Relaxed structures from a DFT study of TaF5 adsorbed on bare W(110)

They can include metastable forms and reference structures, such as a clean host or a free molecule. Learned potentials proposed many of the starting structures, and made any amorphous part.

A slab (F5TaW64), relaxed in r2SCAN+rVV10 with the first 32 atoms held:
70
Lattice="10.9511 0 0 -3.6504 10.3248 0 0 0 28" pbc="T T F"
W 0.913 1.291 5
W 3.65 1.291 5
W 6.388 1.291 5
W 9.126 1.291 5
W 0 3.872 5
W 2.738 3.872 5
W 5.476 3.872 5
W 8.213 3.872 5
W -0.913 6.453 5
W 1.825 6.453 5
W 4.563 6.453 5
W 7.301 6.453 5
W -1.825 9.034 5
W 0.913 9.034 5
W 3.65 9.034 5
W 6.388 9.034 5
W 0 0 7.235
W 2.738 0 7.235
W 5.476 0 7.235
W 8.213 0 7.235
W -0.913 2.581 7.235
W 1.825 2.581 7.235
W 4.563 2.581 7.235
W 7.301 2.581 7.235
W -1.825 5.162 7.235
W 0.913 5.162 7.235
W 3.65 5.162 7.235
W 6.388 5.162 7.235
W -2.738 7.744 7.235
W 0 7.744 7.235
W 2.738 7.744 7.235
W 5.476 7.744 7.235
W 0.901 1.275 9.462
W 3.64 1.297 9.482
W 6.368 1.305 9.485
W 9.114 1.293 9.471
W 0.01 3.864 9.482
W 2.738 3.872 9.481
W 5.466 3.879 9.482
W 8.213 3.872 9.472
W -0.892 6.438 9.485
W 1.835 6.446 9.482
W 4.574 6.469 9.462
W 7.313 6.45 9.471
W -1.818 9.023 9.471
W 0.913 9.034 9.471
W 3.644 9.045 9.471
W 6.388 9.034 9.486
W 5.47 0.007 11.635
W 8.201 0.009 11.639
W 7.292 2.585 11.635
W 9.983 2.571 11.617
W -1.816 5.159 11.635
W 6.444 5.173 11.617
W -2.725 7.735 11.639
W 0.006 7.736 11.635
W 2.73 7.8 11.617
W 5.492 7.767 11.607
W -0.904 10.269 11.617
W 7.284 10.302 11.607
W 1.77 2.503 11.654
W 3.706 5.24 11.654
W 4.54 2.597 11.754
W 0.935 5.147 11.754
F 1.592 2.261 13.883
F 4.382 2.713 13.942
Ta 2.739 3.868 13.877
F 1.101 5.033 13.939
F 3.871 5.485 13.883
F 2.737 3.862 15.776

A slab (F5TaW64), relaxed in r2SCAN+rVV10 with the first 32 atoms held:
70
Lattice="10.9511 0 0 -3.6504 10.3248 0 0 0 28" pbc="T T F"
W 0.913 1.291 5
W 3.65 1.291 5
W 6.388 1.291 5
W 9.126 1.291 5
W 0 3.872 5
W 2.738 3.872 5
W 5.476 3.872 5
W 8.213 3.872 5
W -0.913 6.453 5
W 1.825 6.453 5
W 4.563 6.453 5
W 7.301 6.453 5
W -1.825 9.034 5
W 0.913 9.034 5
W 3.65 9.034 5
W 6.388 9.034 5
W 0 0 7.235
W 2.738 0 7.235
W 5.476 0 7.235
W 8.213 0 7.235
W -0.913 2.581 7.235
W 1.825 2.581 7.235
W 4.563 2.581 7.235
W 7.301 2.581 7.235
W -1.825 5.162 7.235
W 0.913 5.162 7.235
W 3.65 5.162 7.235
W 6.388 5.162 7.235
W -2.738 7.744 7.235
W 0 7.744 7.235
W 2.738 7.744 7.235
W 5.476 7.744 7.235
W 0.9 1.293 9.471
W 3.64 1.275 9.462
W 6.378 1.297 9.482
W 9.105 1.305 9.485
W 0 3.872 9.472
W 2.748 3.864 9.482
W 5.476 3.872 9.481
W 8.203 3.879 9.482
W 1.846 6.438 9.485
W 4.573 6.446 9.482
W -0.9 6.45 9.471
W 7.312 6.468 9.462
W -1.825 9.034 9.486
W 0.92 9.023 9.471
W 3.65 9.034 9.472
W 6.381 9.045 9.471
W 8.207 0.007 11.635
W 10.939 0.009 11.639
W 1.77 2.571 11.618
W 10.03 2.585 11.635
W -1.769 5.173 11.617
W 0.922 5.159 11.635
W 0.012 7.735 11.639
W 2.744 7.737 11.635
W -2.721 7.767 11.607
W 5.467 7.8 11.617
W -0.929 10.302 11.608
W 1.833 10.269 11.618
W 4.508 2.503 11.654
W 6.444 5.241 11.654
W 7.279 2.597 11.753
W 3.673 5.146 11.753
F 4.344 2.259 13.886
F 7.116 2.714 13.94
Ta 5.476 3.875 13.877
F 3.836 5.033 13.943
F 6.621 5.483 13.88
F 5.482 3.883 15.777

A slab (F5TaW64), relaxed in r2SCAN+rVV10 with the first 32 atoms held:
70
Lattice="10.9511 0 0 -3.6504 10.3248 0 0 0 28" pbc="T T F"
W 0.913 1.291 5
W 3.65 1.291 5
W 6.388 1.291 5
W 9.126 1.291 5
W 0 3.872 5
W 2.738 3.872 5
W 5.476 3.872 5
W 8.213 3.872 5
W -0.913 6.453 5
W 1.825 6.453 5
W 4.563 6.453 5
W 7.301 6.453 5
W -1.825 9.034 5
W 0.913 9.034 5
W 3.65 9.034 5
W 6.388 9.034 5
W 0 0 7.235
W 2.738 0 7.235
W 5.476 0 7.235
W 8.213 0 7.235
W -0.913 2.581 7.235
W 1.825 2.581 7.235
W 4.563 2.581 7.235
W 7.301 2.581 7.235
W -1.825 5.162 7.235
W 0.913 5.162 7.235
W 3.65 5.162 7.235
W 6.388 5.162 7.235
W -2.738 7.744 7.235
W 0 7.744 7.235
W 2.738 7.744 7.235
W 5.476 7.744 7.235
W 9.155 1.32 9.447
W 0.913 1.289 9.491
W 3.665 1.277 9.474
W 6.391 1.292 9.47
W -0.002 3.88 9.485
W 2.741 3.864 9.476
W 5.48 3.874 9.472
W 8.216 3.875 9.477
W 1.816 6.44 9.461
W -0.923 6.455 9.473
W 4.556 6.461 9.491
W 7.287 6.462 9.489
W -1.833 9.039 9.473
W 0.925 9.031 9.486
W 3.641 9.019 9.471
W 6.392 9.029 9.484
W 2.747 0.006 11.629
W 1.884 2.601 11.617
W 4.582 2.576 11.628
W 7.302 2.578 11.637
W 3.658 5.141 11.623
W 9.126 5.143 11.641
W 0.898 5.152 11.613
W 6.391 5.16 11.639
W -0.036 7.737 11.616
W 8.204 7.766 11.637
W 4.546 10.318 11.564
W 0.042 0.008 11.692
W 5.467 0.028 11.749
W 10.005 2.585 11.681
W 2.7 7.68 11.668
W 5.501 7.745 11.759
F -0.327 1.383 13.296
F 2.716 7.73 13.795
Ta 3.878 9.376 13.88
F 5.258 7.943 13.981
F 2.067 10.195 13.976
F 8.349 0.195 15.098

A slab (F5TaW64), relaxed in r2SCAN+rVV10 with the first 32 atoms held:
70
Lattice="10.9511 0 0 -3.6504 10.3248 0 0 0 28" pbc="T T F"
W 0.913 1.291 5
W 3.65 1.291 5
W 6.388 1.291 5
W 9.126 1.291 5
W 0 3.872 5
W 2.738 3.872 5
W 5.476 3.872 5
W 8.213 3.872 5
W -0.913 6.453 5
W 1.825 6.453 5
W 4.563 6.453 5
W 7.301 6.453 5
W -1.825 9.034 5
W 0.913 9.034 5
W 3.65 9.034 5
W 6.388 9.034 5
W 0 0 7.235
W 2.738 0 7.235
W 5.476 0 7.235
W 8.213 0 7.235
W -0.913 2.581 7.235
W 1.825 2.581 7.235
W 4.563 2.581 7.235
W 7.301 2.581 7.235
W -1.825 5.162 7.235
W 0.913 5.162 7.235
W 3.65 5.162 7.235
W 6.388 5.162 7.235
W -2.738 7.744 7.235
W 0 7.744 7.235
W 2.738 7.744 7.235
W 5.476 7.744 7.235
W 8.227 3.909 9.435
W 0.91 1.29 9.475
W 3.657 1.283 9.48
W 6.382 1.279 9.464
W 9.121 1.295 9.482
W 0.007 3.869 9.476
W 2.748 3.865 9.493
W 5.474 3.877 9.502
W 1.836 6.438 9.474
W 4.569 6.446 9.493
W -0.905 6.458 9.48
W 7.303 6.458 9.475
W -1.832 9.035 9.476
W 0.904 9.021 9.459
W 3.641 9.045 9.476
W 6.372 9.044 9.489
W 0.005 0.009 11.64
W -0.899 2.593 11.637
W 1.813 2.574 11.636
W 7.319 2.615 11.59
W 0.939 5.148 11.642
W 9.103 5.158 11.617
W -0.009 7.719 11.614
W 2.753 7.72 11.611
W 8.21 7.741 11.635
W 5.477 7.8 11.612
W -0.952 10.311 11.616
W 4.536 2.531 11.712
W 3.638 5.19 11.707
W 6.415 5.153 11.706
W 1.795 10.27 11.659
W 8.227 0.019 11.755
F 5.05 5.184 13.309
F 1.799 10.312 13.792
Ta 6.595 1.64 13.876
F 4.767 2.449 13.927
F 7.985 0.221 13.992
F 7.353 2.778 15.141

A slab (F5TaW64), relaxed in rev-vdW-DF2 with the first 32 atoms held:
70
Lattice="10.9873 0 0 -3.6624 10.3589 0 0 0 28.0924" pbc="T T F"
W 0.916 1.295 5.016
W 3.662 1.295 5.016
W 6.409 1.295 5.016
W 9.156 1.295 5.016
W 0 3.885 5.016
W 2.747 3.885 5.016
W 5.494 3.885 5.016
W 8.24 3.885 5.016
W -0.916 6.474 5.016
W 1.831 6.474 5.016
W 4.578 6.474 5.016
W 7.325 6.474 5.016
W -1.831 9.064 5.016
W 0.916 9.064 5.016
W 3.662 9.064 5.016
W 6.409 9.064 5.016
W 0 0 7.259
W 2.747 0 7.259
W 5.494 0 7.259
W 8.24 0 7.259
W -0.916 2.59 7.259
W 1.831 2.59 7.259
W 4.578 2.59 7.259
W 7.325 2.59 7.259
W -1.831 5.179 7.259
W 0.916 5.179 7.259
W 3.662 5.179 7.259
W 6.409 5.179 7.259
W -2.747 7.77 7.259
W 0 7.77 7.259
W 2.747 7.77 7.259
W 5.494 7.77 7.259
W 0.904 1.279 9.49
W 3.652 1.303 9.511
W 6.388 1.31 9.513
W 9.144 1.298 9.5
W 0.011 3.877 9.511
W 2.747 3.885 9.509
W 5.483 3.892 9.511
W 8.241 3.885 9.501
W -0.894 6.459 9.513
W 1.842 6.466 9.511
W 4.59 6.49 9.49
W 7.337 6.471 9.499
W -1.824 9.054 9.5
W 0.916 9.064 9.501
W 3.656 9.074 9.5
W 6.409 9.064 9.513
W 5.51 7.792 11.644
W 7.308 10.336 11.644
W 5.486 0.008 11.667
W 8.228 0.009 11.673
W 1.776 2.511 11.688
W 7.315 2.594 11.667
W 10.015 2.577 11.652
W -1.821 5.175 11.667
W 6.466 5.192 11.652
W 3.718 5.258 11.688
W -2.735 7.761 11.672
W 0.008 7.761 11.667
W 2.739 7.827 11.652
W -0.908 10.301 11.652
W 4.549 2.61 11.781
W 0.944 5.159 11.781
F 1.595 2.261 13.934
Ta 2.748 3.883 13.928
F 3.892 5.511 13.934
F 4.4 2.716 13.989
F 1.096 5.052 13.988
F 2.748 3.882 15.841

A slab (F5TaW64), relaxed in vdW-DF2 with the first 32 atoms held:
70
Lattice="11.2424 0 0 -3.7475 10.5994 0 0 0 28.7448" pbc="T T F"
W 0.937 1.325 5.133
W 3.747 1.325 5.133
W 6.558 1.325 5.133
W 9.369 1.325 5.133
W 0 3.975 5.133
W 2.811 3.975 5.133
W 5.622 3.975 5.133
W 8.431 3.975 5.133
W -0.937 6.625 5.133
W 1.873 6.625 5.133
W 4.684 6.625 5.133
W 7.495 6.625 5.133
W -1.874 9.274 5.133
W 0.937 9.274 5.133
W 3.747 9.274 5.133
W 6.558 9.274 5.133
W 0 0 7.428
W 2.811 0 7.428
W 5.622 0 7.428
W 8.431 0 7.428
W -0.937 2.65 7.428
W 1.873 2.65 7.428
W 4.684 2.65 7.428
W 7.495 2.65 7.428
W -1.874 5.299 7.428
W 0.937 5.299 7.428
W 3.747 5.299 7.428
W 6.558 5.299 7.428
W -2.811 7.95 7.428
W 0 7.95 7.428
W 2.811 7.95 7.428
W 5.622 7.95 7.428
W 0.926 1.309 9.714
W 3.738 1.334 9.736
W 6.537 1.34 9.738
W 9.357 1.328 9.724
W 0.012 3.968 9.736
W 2.811 3.975 9.737
W 5.609 3.981 9.736
W 8.432 3.975 9.724
W -0.915 6.609 9.738
W 1.883 6.616 9.736
W 4.695 6.64 9.714
W 7.507 6.622 9.724
W -1.867 9.265 9.724
W 0.937 9.274 9.724
W 3.741 9.284 9.724
W 6.558 9.274 9.74
W 5.613 0.008 11.943
W 8.42 0.008 11.95
W 10.248 2.635 11.925
W 7.484 2.655 11.943
W -1.863 5.294 11.943
W 6.616 5.315 11.925
W -2.799 7.941 11.949
W 0.009 7.941 11.943
W 2.806 8.009 11.925
W 5.638 7.974 11.921
W -0.932 10.54 11.925
W 7.478 10.575 11.921
W 1.818 2.571 11.963
W 3.803 5.378 11.963
W 4.664 2.664 12.052
W 0.957 5.285 12.052
F 1.644 2.33 14.293
F 4.485 2.791 14.34
Ta 2.811 3.973 14.294
F 1.138 5.158 14.338
F 3.971 5.621 14.293
F 2.811 3.971 16.238

A slab (F5TaW64), relaxed in rev-vdW-DF2 with the first 32 atoms held:
70
Lattice="10.9873 0 0 -3.6624 10.3589 0 0 0 28.0924" pbc="T T F"
W 0.916 1.295 5.016
W 3.662 1.295 5.016
W 6.409 1.295 5.016
W 9.156 1.295 5.016
W 0 3.885 5.016
W 2.747 3.885 5.016
W 5.494 3.885 5.016
W 8.24 3.885 5.016
W -0.916 6.474 5.016
W 1.831 6.474 5.016
W 4.578 6.474 5.016
W 7.325 6.474 5.016
W -1.831 9.064 5.016
W 0.916 9.064 5.016
W 3.662 9.064 5.016
W 6.409 9.064 5.016
W 0 0 7.259
W 2.747 0 7.259
W 5.494 0 7.259
W 8.24 0 7.259
W -0.916 2.59 7.259
W 1.831 2.59 7.259
W 4.578 2.59 7.259
W 7.325 2.59 7.259
W -1.831 5.179 7.259
W 0.916 5.179 7.259
W 3.662 5.179 7.259
W 6.409 5.179 7.259
W -2.747 7.77 7.259
W 0 7.77 7.259
W 2.747 7.77 7.259
W 5.494 7.77 7.259
W 0.915 1.295 9.504
W 3.671 1.287 9.508
W 6.403 1.284 9.491
W 9.15 1.299 9.511
W 0.006 3.881 9.504
W 2.757 3.877 9.521
W 5.492 3.89 9.53
W 8.254 3.922 9.461
W -0.907 6.479 9.508
W 1.843 6.459 9.504
W 4.583 6.467 9.521
W 7.326 6.479 9.503
W -1.839 9.064 9.504
W 0.907 9.05 9.487
W 3.653 9.077 9.506
W 6.392 9.075 9.516
W 7.341 2.621 11.627
W -0.009 7.744 11.65
W 2.757 7.745 11.646
W 5.497 7.829 11.644
W 0.004 0.011 11.673
W 4.554 2.542 11.736
W -0.903 2.603 11.668
W 1.819 2.579 11.67
W 0.943 5.165 11.676
W 3.651 5.21 11.737
W 6.439 5.166 11.731
W 9.134 5.178 11.651
W 8.239 7.77 11.669
W -0.957 10.341 11.651
W 1.8 10.301 11.689
W 8.252 0.023 11.78
F 5.07 5.241 13.355
F 1.791 10.32 13.838
Ta 6.606 1.628 13.925
F 8.022 0.22 14.049
F 4.778 2.457 13.986
F 7.389 2.801 15.16

A slab (F5TaW64), relaxed in vdW-DF2 with the first 32 atoms held:
70
Lattice="11.2424 0 0 -3.7475 10.5994 0 0 0 28.7448" pbc="T T F"
W 0.937 1.325 5.133
W 3.747 1.325 5.133
W 6.558 1.325 5.133
W 9.369 1.325 5.133
W 0 3.975 5.133
W 2.811 3.975 5.133
W 5.622 3.975 5.133
W 8.431 3.975 5.133
W -0.937 6.625 5.133
W 1.873 6.625 5.133
W 4.684 6.625 5.133
W 7.495 6.625 5.133
W -1.874 9.274 5.133
W 0.937 9.274 5.133
W 3.747 9.274 5.133
W 6.558 9.274 5.133
W 0 0 7.428
W 2.811 0 7.428
W 5.622 0 7.428
W 8.431 0 7.428
W -0.937 2.65 7.428
W 1.873 2.65 7.428
W 4.684 2.65 7.428
W 7.495 2.65 7.428
W -1.874 5.299 7.428
W 0.937 5.299 7.428
W 3.747 5.299 7.428
W 6.558 5.299 7.428
W -2.811 7.95 7.428
W 0 7.95 7.428
W 2.811 7.95 7.428
W 5.622 7.95 7.428
W 0.936 1.325 9.727
W 3.757 1.318 9.733
W 6.553 1.314 9.719
W 9.36 1.33 9.738
W 0.006 3.972 9.728
W 2.82 3.968 9.744
W 8.446 4.012 9.682
W -0.928 6.629 9.733
W 1.886 6.609 9.727
W 4.69 6.616 9.748
W 7.496 6.628 9.728
W -1.881 9.275 9.729
W 0.928 9.261 9.71
W 3.736 9.289 9.73
W 6.54 9.285 9.741
W 5.622 3.979 9.761
W 0.008 0.012 11.949
W 1.861 2.635 11.944
W -0.926 2.668 11.94
W 7.507 2.676 11.923
W 9.344 5.298 11.926
W -0.011 7.92 11.924
W 2.817 7.927 11.919
W -2.811 7.953 11.944
W 5.628 8.022 11.918
W -0.981 10.578 11.925
W 8.455 0.019 12.047
W 4.648 2.6 12.003
W 0.966 5.282 11.951
W 3.717 5.333 12.013
W 6.609 5.282 12.006
W 1.842 10.537 11.964
F 5.194 5.369 13.648
F 1.849 10.579 14.161
Ta 6.767 1.683 14.287
F 4.912 2.521 14.338
F 8.207 0.265 14.418
F 7.569 2.891 15.523
